Relaxed structures: Pnnm RuP2(010) on P41212 SiO2(001)

5 cells of RuP2(010) on 3 of SiO2(001), with [100] along [100]; the film is strained by +2.9% and −3.0% in the plane and +0.6% along its normal. The learned potential PET-MAD placed the film on the substrate, for up to three pairs of terminations. DFT then relaxed up to 6 Å on each side of the interface, with the rest of the substrate held and the rest of the film rigid, and the same atoms of each slab alone.

The interface (66 O, 80 P, 40 Ru and 33 Si atoms), relaxed in r2SCAN+rVV10:
219
Lattice="4.9536 0 0 0 14.861 0 0 0 56" pbc="T T F"
O 4.165 1.311 7.273
O 4.165 6.264 7.273
O 4.165 11.218 7.273
Si 0.475 0.944 8.018
Si 0.475 5.897 8.018
Si 0.475 10.851 8.018
O 1.103 4.433 8.185
O 1.103 9.387 8.185
O 1.103 14.34 8.185
O 1.343 1.916 8.953
O 1.343 6.87 8.953
O 1.343 11.824 8.953
Si 1.529 3.457 9.404
Si 1.529 8.41 9.404
Si 1.529 13.364 9.404
O 3.064 3.669 9.841
O 3.064 8.622 9.841
O 3.064 13.576 9.841
O 0.587 3.775 10.683
O 0.587 8.728 10.683
O 0.587 13.682 10.683
Si 4 3.99 11.116
Si 4 8.944 11.116
Si 4 13.897 11.116
O 3.791 0.576 11.554
O 3.791 5.529 11.554
O 3.791 10.483 11.554
O 3.651 3.046 12.374
O 3.651 7.999 12.374
O 3.651 12.953 12.374
Si 3.441 1.513 12.824
Si 3.441 6.466 12.824
Si 3.441 11.42 12.824
O 1.908 1.302 13.274
O 1.908 6.256 13.274
O 1.908 11.21 13.274
O 4.385 1.174 14.088
O 4.385 6.128 14.088
O 4.385 11.082 14.088
Si 0.964 0.964 14.537
Si 0.964 5.918 14.537
Si 0.964 10.872 14.537
O 1.174 4.385 14.987
O 1.174 9.338 14.987
O 1.174 14.292 14.987
O 1.302 1.908 15.802
O 1.302 6.862 15.802
O 1.302 11.815 15.802
Si 1.513 3.441 16.251
Si 1.513 8.395 16.251
Si 1.513 13.348 16.251
O 3.046 3.651 16.701
O 3.046 8.605 16.701
O 3.046 13.559 16.701
O 0.569 3.779 17.515
O 0.569 8.733 17.515
O 0.569 13.687 17.515
Si 3.989 3.989 17.965
Si 3.989 8.943 17.965
Si 3.989 13.897 17.965
O 3.779 0.569 18.415
O 3.779 5.523 18.415
O 3.779 10.476 18.415
O 3.651 3.046 19.229
O 3.651 7.999 19.229
O 3.651 12.953 19.229
Si 3.441 1.513 19.679
Si 3.441 6.466 19.679
Si 3.441 11.42 19.679
O 1.878 11.149 20.006
O 1.912 6.26 20.148
O 1.924 1.277 20.171
O 4.406 1.171 20.94
O 4.356 11.088 20.949
O 4.389 6.181 20.96
Si 0.954 10.811 21.282
Si 0.972 0.958 21.441
Si 0.967 5.977 21.424
O 1.072 9.264 21.727
O 1.125 4.433 21.872
O 1.186 14.307 21.962
O 1.436 11.726 22.493
O 1.313 1.954 22.675
O 1.355 6.902 22.701
Si 1.511 3.486 23.109
Si 1.466 8.475 23.083
Si 1.657 13.213 23.054
O 3.222 13.364 23.36
O 3.049 3.767 23.533
O 2.964 8.885 23.517
O 0.474 8.832 24.323
O 4.205 11.185 24.266
O 0.582 3.822 24.408
O 0.78 13.28 24.424
Si 4.002 9.611 24.541
Si 4.148 12.875 24.61
Si 3.992 4.138 24.789
O 3.916 5.768 25.148
O 3.93 14.784 25.259
P 3.282 0.221 26.628
P 3.26 6.158 26.606
P 3.229 9.286 26.643
P 3.271 12.375 26.645
P 3.262 3.223 26.683
Ru 1.607 1.61 27.327
Ru 1.622 7.572 27.273
Ru 1.619 10.964 27.343
Ru 1.592 4.836 27.38
Ru 1.581 13.72 27.426
P 4.879 6.245 28.044
P 0.037 9.256 27.991
P 4.871 0.312 28.119
P 4.944 3.236 28.06
P 4.871 12.253 28.108
P 2.342 7.73 29.41
P 2.335 10.737 29.45
P 2.338 1.769 29.459
P 2.329 4.762 29.483
P 2.326 13.697 29.529
Ru 4.009 3.258 30.23
Ru 3.993 6.258 30.213
Ru 4.015 9.231 30.197
Ru 3.994 12.21 30.248
Ru 3.996 0.312 30.253
P 0.718 1.79 30.984
P 0.701 4.768 30.986
P 0.716 7.741 30.951
P 0.709 10.707 30.976
P 0.699 13.683 31.012
P 3.2 0.308 32.43
P 3.2 3.281 32.43
P 3.2 6.253 32.43
P 3.2 9.225 32.43
P 3.2 12.197 32.43
Ru 1.53 1.79 33.18
Ru 1.53 4.763 33.18
Ru 1.53 7.735 33.18
Ru 1.53 10.707 33.18
Ru 1.53 13.679 33.18
P 4.811 0.304 33.932
P 4.811 3.276 33.932
P 4.811 6.249 33.932
P 4.811 9.221 33.932
P 4.811 12.193 33.932
P 2.333 1.792 35.392
P 2.333 4.764 35.392
P 2.333 7.737 35.392
P 2.333 10.709 35.392
P 2.333 13.681 35.392
Ru 4.004 0.304 36.144
Ru 4.004 3.276 36.144
Ru 4.004 6.248 36.144
Ru 4.004 9.221 36.144
Ru 4.004 12.193 36.144
P 0.724 1.791 36.894
P 0.724 4.763 36.894
P 0.724 7.735 36.894
P 0.724 10.707 36.894
P 0.724 13.679 36.894
P 3.2 0.308 38.355
P 3.2 3.281 38.355
P 3.2 6.253 38.355
P 3.2 9.225 38.355
P 3.2 12.197 38.355
Ru 1.53 1.79 39.106
Ru 1.53 4.763 39.106
Ru 1.53 7.735 39.106
Ru 1.53 10.707 39.106
Ru 1.53 13.679 39.106
P 4.811 0.304 39.858
P 4.811 3.276 39.858
P 4.811 6.249 39.858
P 4.811 9.221 39.858
P 4.811 12.193 39.858
P 2.333 1.792 41.318
P 2.333 4.764 41.318
P 2.333 7.737 41.318
P 2.333 10.709 41.318
P 2.333 13.681 41.318
Ru 4.004 0.304 42.069
Ru 4.004 3.276 42.069
Ru 4.004 6.248 42.069
Ru 4.004 9.221 42.069
Ru 4.004 12.193 42.069
P 0.724 1.791 42.819
P 0.724 4.763 42.819
P 0.724 7.735 42.819
P 0.724 10.707 42.819
P 0.724 13.679 42.819
P 3.202 0.307 44.297
P 3.202 3.279 44.297
P 3.202 6.252 44.297
P 3.202 9.224 44.297
P 3.202 12.196 44.297
Ru 1.531 1.792 45.008
Ru 1.531 4.764 45.008
Ru 1.531 7.736 45.008
Ru 1.531 10.708 45.008
Ru 1.531 13.681 45.008
P 4.826 0.304 45.817
P 4.826 3.276 45.817
P 4.826 6.249 45.817
P 4.826 9.221 45.817
P 4.826 12.193 45.817
P 2.365 1.793 47.212
P 2.365 4.765 47.212
P 2.365 7.737 47.212
P 2.365 10.71 47.212
P 2.365 13.682 47.212
Ru 4.032 0.302 47.91
Ru 4.032 3.274 47.91
Ru 4.032 6.246 47.91
Ru 4.032 9.218 47.91
Ru 4.032 12.191 47.91
P 0.774 1.796 48.708
P 0.774 4.768 48.708
P 0.774 7.741 48.708
P 0.774 10.713 48.708
P 0.774 13.685 48.708

The strained slab of Pnnm RuP2(010) alone (80 P and 40 Ru atoms), relaxed in r2SCAN+rVV10:
120
Lattice="4.9536 0 0 0 14.861 0 0 0 35.84" pbc="T T F"
P 3.235 0.286 6.763
P 3.235 3.258 6.763
P 3.235 6.231 6.763
P 3.235 9.203 6.763
P 3.235 12.175 6.763
Ru 1.58 1.772 7.678
Ru 1.58 4.744 7.678
Ru 1.58 7.716 7.678
Ru 1.58 10.689 7.678
Ru 1.58 13.661 7.678
P 4.803 0.286 8.303
P 4.803 3.258 8.303
P 4.803 6.231 8.303
P 4.803 9.203 8.303
P 4.803 12.175 8.303
P 2.322 1.771 9.753
P 2.322 4.743 9.753
P 2.322 7.715 9.753
P 2.322 10.688 9.753
P 2.322 13.66 9.753
Ru 3.99 0.285 10.527
Ru 3.99 3.257 10.527
Ru 3.99 6.229 10.527
Ru 3.99 9.202 10.527
Ru 3.99 12.174 10.527
P 0.699 1.771 11.269
P 0.699 4.743 11.269
P 0.699 7.715 11.269
P 0.699 10.687 11.269
P 0.699 13.66 11.269
P 3.187 0.289 12.725
P 3.187 3.261 12.725
P 3.187 6.233 12.725
P 3.187 9.206 12.725
P 3.187 12.178 12.725
Ru 1.516 1.771 13.476
Ru 1.516 4.743 13.476
Ru 1.516 7.715 13.476
Ru 1.516 10.688 13.476
Ru 1.516 13.66 13.476
P 4.797 0.285 14.228
P 4.797 3.257 14.228
P 4.797 6.229 14.228
P 4.797 9.201 14.228
P 4.797 12.174 14.228
P 2.319 1.773 15.688
P 2.319 4.745 15.688
P 2.319 7.717 15.688
P 2.319 10.689 15.688
P 2.319 13.662 15.688
Ru 3.99 0.285 16.439
Ru 3.99 3.257 16.439
Ru 3.99 6.229 16.439
Ru 3.99 9.201 16.439
Ru 3.99 12.174 16.439
P 0.71 1.771 17.189
P 0.71 4.743 17.189
P 0.71 7.716 17.189
P 0.71 10.688 17.189
P 0.71 13.66 17.189
P 3.187 0.289 18.651
P 3.187 3.261 18.651
P 3.187 6.233 18.651
P 3.187 9.206 18.651
P 3.187 12.178 18.651
Ru 1.516 1.771 19.401
Ru 1.516 4.743 19.401
Ru 1.516 7.715 19.401
Ru 1.516 10.688 19.401
Ru 1.516 13.66 19.401
P 4.797 0.285 20.153
P 4.797 3.257 20.153
P 4.797 6.229 20.153
P 4.797 9.201 20.153
P 4.797 12.174 20.153
P 2.319 1.773 21.613
P 2.319 4.745 21.613
P 2.319 7.717 21.613
P 2.319 10.689 21.613
P 2.319 13.662 21.613
Ru 3.99 0.285 22.364
Ru 3.99 3.257 22.364
Ru 3.99 6.229 22.364
Ru 3.99 9.201 22.364
Ru 3.99 12.174 22.364
P 0.71 1.771 23.114
P 0.71 4.743 23.114
P 0.71 7.716 23.114
P 0.71 10.688 23.114
P 0.71 13.66 23.114
P 3.189 0.288 24.592
P 3.189 3.26 24.592
P 3.189 6.232 24.592
P 3.189 9.204 24.592
P 3.189 12.177 24.592
Ru 1.518 1.772 25.303
Ru 1.518 4.745 25.303
Ru 1.518 7.717 25.303
Ru 1.518 10.689 25.303
Ru 1.518 13.661 25.303
P 4.812 0.285 26.112
P 4.812 3.257 26.112
P 4.812 6.229 26.112
P 4.812 9.201 26.112
P 4.812 12.174 26.112
P 2.351 1.774 27.508
P 2.351 4.746 27.508
P 2.351 7.718 27.508
P 2.351 10.69 27.508
P 2.351 13.662 27.508
Ru 4.018 0.282 28.206
Ru 4.018 3.255 28.206
Ru 4.018 6.227 28.206
Ru 4.018 9.199 28.206
Ru 4.018 12.171 28.206
P 0.76 1.777 29.003
P 0.76 4.749 29.003
P 0.76 7.721 29.003
P 0.76 10.693 29.003
P 0.76 13.665 29.003

The interface (66 O, 80 P, 40 Ru and 33 Si atoms), relaxed in r2SCAN+rVV10:
219
Lattice="4.9536 0 0 0 14.861 0 0 0 56" pbc="T T F"
O 3.043 1.301 6.951
O 3.043 6.255 6.951
O 3.043 11.208 6.951
Si 1.907 0.943 7.877
Si 1.907 5.896 7.877
Si 1.907 10.85 7.877
O 1.261 4.457 8.176
O 1.261 9.41 8.176
O 1.261 14.364 8.176
O 1.221 1.936 8.948
O 1.221 6.889 8.948
O 1.221 11.843 8.948
Si 1.504 3.454 9.423
Si 1.504 8.407 9.423
Si 1.504 13.361 9.423
O 3.039 3.633 9.896
O 3.039 8.587 9.896
O 3.039 13.54 9.896
O 0.56 3.786 10.684
O 0.56 8.74 10.684
O 0.56 13.693 10.684
Si 3.986 3.989 11.151
Si 3.986 8.943 11.151
Si 3.986 13.896 11.151
O 3.769 0.571 11.594
O 3.769 5.525 11.594
O 3.769 10.479 11.594
O 3.651 3.046 12.415
O 3.651 7.999 12.415
O 3.651 12.953 12.415
Si 3.441 1.513 12.865
Si 3.441 6.466 12.865
Si 3.441 11.42 12.865
O 1.908 1.302 13.315
O 1.908 6.256 13.315
O 1.908 11.21 13.315
O 4.385 1.174 14.129
O 4.385 6.128 14.129
O 4.385 11.082 14.129
Si 0.964 0.964 14.579
Si 0.964 5.918 14.579
Si 0.964 10.872 14.579
O 1.174 4.385 15.029
O 1.174 9.338 15.029
O 1.174 14.292 15.029
O 1.302 1.908 15.843
O 1.302 6.862 15.843
O 1.302 11.815 15.843
Si 1.513 3.441 16.293
Si 1.513 8.395 16.293
Si 1.513 13.348 16.293
O 3.046 3.651 16.743
O 3.046 8.605 16.743
O 3.046 13.559 16.743
O 0.569 3.779 17.557
O 0.569 8.733 17.557
O 0.569 13.687 17.557
Si 3.989 3.989 18.007
Si 3.989 8.943 18.007
Si 3.989 13.897 18.007
O 3.779 0.569 18.457
O 3.779 5.523 18.457
O 3.779 10.476 18.457
O 3.651 3.046 19.271
O 3.651 7.999 19.271
O 3.651 12.953 19.271
Si 3.441 1.513 19.721
Si 3.441 6.466 19.721
Si 3.441 11.42 19.721
O 1.86 11.279 20.023
O 1.89 6.219 20.098
O 1.97 1.243 20.333
O 4.444 1.168 20.968
O 4.367 6.179 21.003
O 4.345 11.041 20.987
Si 0.967 10.843 21.283
Si 0.96 5.928 21.381
Si 0.969 0.981 21.59
O 1.256 9.276 21.557
O 1.08 4.394 21.843
O 1.147 14.364 22.246
O 1.355 11.738 22.548
O 1.435 6.867 22.604
O 1.226 2.024 22.817
Si 1.749 8.429 22.841
O 3.331 8.648 23.077
Si 1.391 3.584 23.198
Si 1.457 13.165 23.294
O 2.889 3.959 23.676
O 2.961 13.251 23.854
O 0.867 8.924 24.106
Si 4.252 9.322 24.23
O 4.1 10.909 24.164
O 0.427 4.051 24.43
O 0.469 13.123 24.59
Si 3.959 12.422 24.842
Si 3.854 3.922 24.976
O 3.761 2.356 25.553
O 3.78 8.597 25.594
P 3.146 5.229 26.728
P 3.097 11.56 26.808
P 3.144 14.154 26.768
P 3.131 2.217 27.039
P 3.138 8.498 27.049
Ru 1.47 3.6 27.637
Ru 1.457 7.069 27.571
Ru 1.479 0.791 27.669
Ru 1.486 9.949 27.666
Ru 1.428 12.82 27.72
P 4.848 5.336 28.191
P 4.702 11.364 28.319
P 4.782 2.273 28.403
P 4.822 8.422 28.392
P 4.683 14.251 28.353
P 2.207 3.842 29.726
P 2.217 6.868 29.686
P 2.202 0.862 29.785
P 2.207 9.849 29.78
P 2.179 12.794 29.798
Ru 3.869 2.349 30.525
Ru 3.877 5.358 30.451
Ru 3.884 8.348 30.515
Ru 3.854 11.319 30.522
Ru 3.863 14.264 30.542
P 0.577 3.872 31.248
P 0.591 6.836 31.23
P 0.576 0.882 31.283
P 0.578 9.831 31.276
P 0.569 12.784 31.296
P 3.07 2.383 32.716
P 3.07 5.355 32.716
P 3.07 8.327 32.716
P 3.07 11.299 32.716
P 3.07 14.271 32.716
Ru 1.399 0.892 33.466
Ru 1.399 3.865 33.466
Ru 1.399 6.837 33.466
Ru 1.399 9.809 33.466
Ru 1.399 12.781 33.466
P 4.68 2.379 34.218
P 4.68 5.351 34.218
P 4.68 8.323 34.218
P 4.68 11.295 34.218
P 4.68 14.267 34.218
P 2.202 0.894 35.678
P 2.202 3.867 35.678
P 2.202 6.839 35.678
P 2.202 9.811 35.678
P 2.202 12.783 35.678
Ru 3.873 2.378 36.429
Ru 3.873 5.351 36.429
Ru 3.873 8.323 36.429
Ru 3.873 11.295 36.429
Ru 3.873 14.267 36.429
P 0.593 0.893 37.179
P 0.593 3.865 37.179
P 0.593 6.837 37.179
P 0.593 9.809 37.179
P 0.593 12.781 37.179
P 3.07 2.383 38.641
P 3.07 5.355 38.641
P 3.07 8.327 38.641
P 3.07 11.299 38.641
P 3.07 14.271 38.641
Ru 1.399 0.892 39.391
Ru 1.399 3.865 39.391
Ru 1.399 6.837 39.391
Ru 1.399 9.809 39.391
Ru 1.399 12.781 39.391
P 4.68 2.379 40.144
P 4.68 5.351 40.144
P 4.68 8.323 40.144
P 4.68 11.295 40.144
P 4.68 14.267 40.144
P 2.202 0.894 41.603
P 2.202 3.867 41.603
P 2.202 6.839 41.603
P 2.202 9.811 41.603
P 2.202 12.783 41.603
Ru 3.873 2.378 42.355
Ru 3.873 5.351 42.355
Ru 3.873 8.323 42.355
Ru 3.873 11.295 42.355
Ru 3.873 14.267 42.355
P 0.593 0.893 43.105
P 0.593 3.865 43.105
P 0.593 6.837 43.105
P 0.593 9.809 43.105
P 0.593 12.781 43.105
P 3.072 2.381 44.582
P 3.072 5.354 44.582
P 3.072 8.326 44.582
P 3.072 11.298 44.582
P 3.072 14.27 44.582
Ru 1.401 0.894 45.294
Ru 1.401 3.866 45.294
Ru 1.401 6.838 45.294
Ru 1.401 9.81 45.294
Ru 1.401 12.783 45.294
P 4.695 2.378 46.103
P 4.695 5.351 46.103
P 4.695 8.323 46.103
P 4.695 11.295 46.103
P 4.695 14.267 46.103
P 2.234 0.895 47.498
P 2.234 3.867 47.498
P 2.234 6.839 47.498
P 2.234 9.812 47.498
P 2.234 12.784 47.498
Ru 3.902 2.376 48.196
Ru 3.902 5.348 48.196
Ru 3.902 8.32 48.196
Ru 3.902 11.293 48.196
Ru 3.902 14.265 48.196
P 0.643 0.898 48.994
P 0.643 3.87 48.994
P 0.643 6.843 48.994
P 0.643 9.815 48.994
P 0.643 12.787 48.994
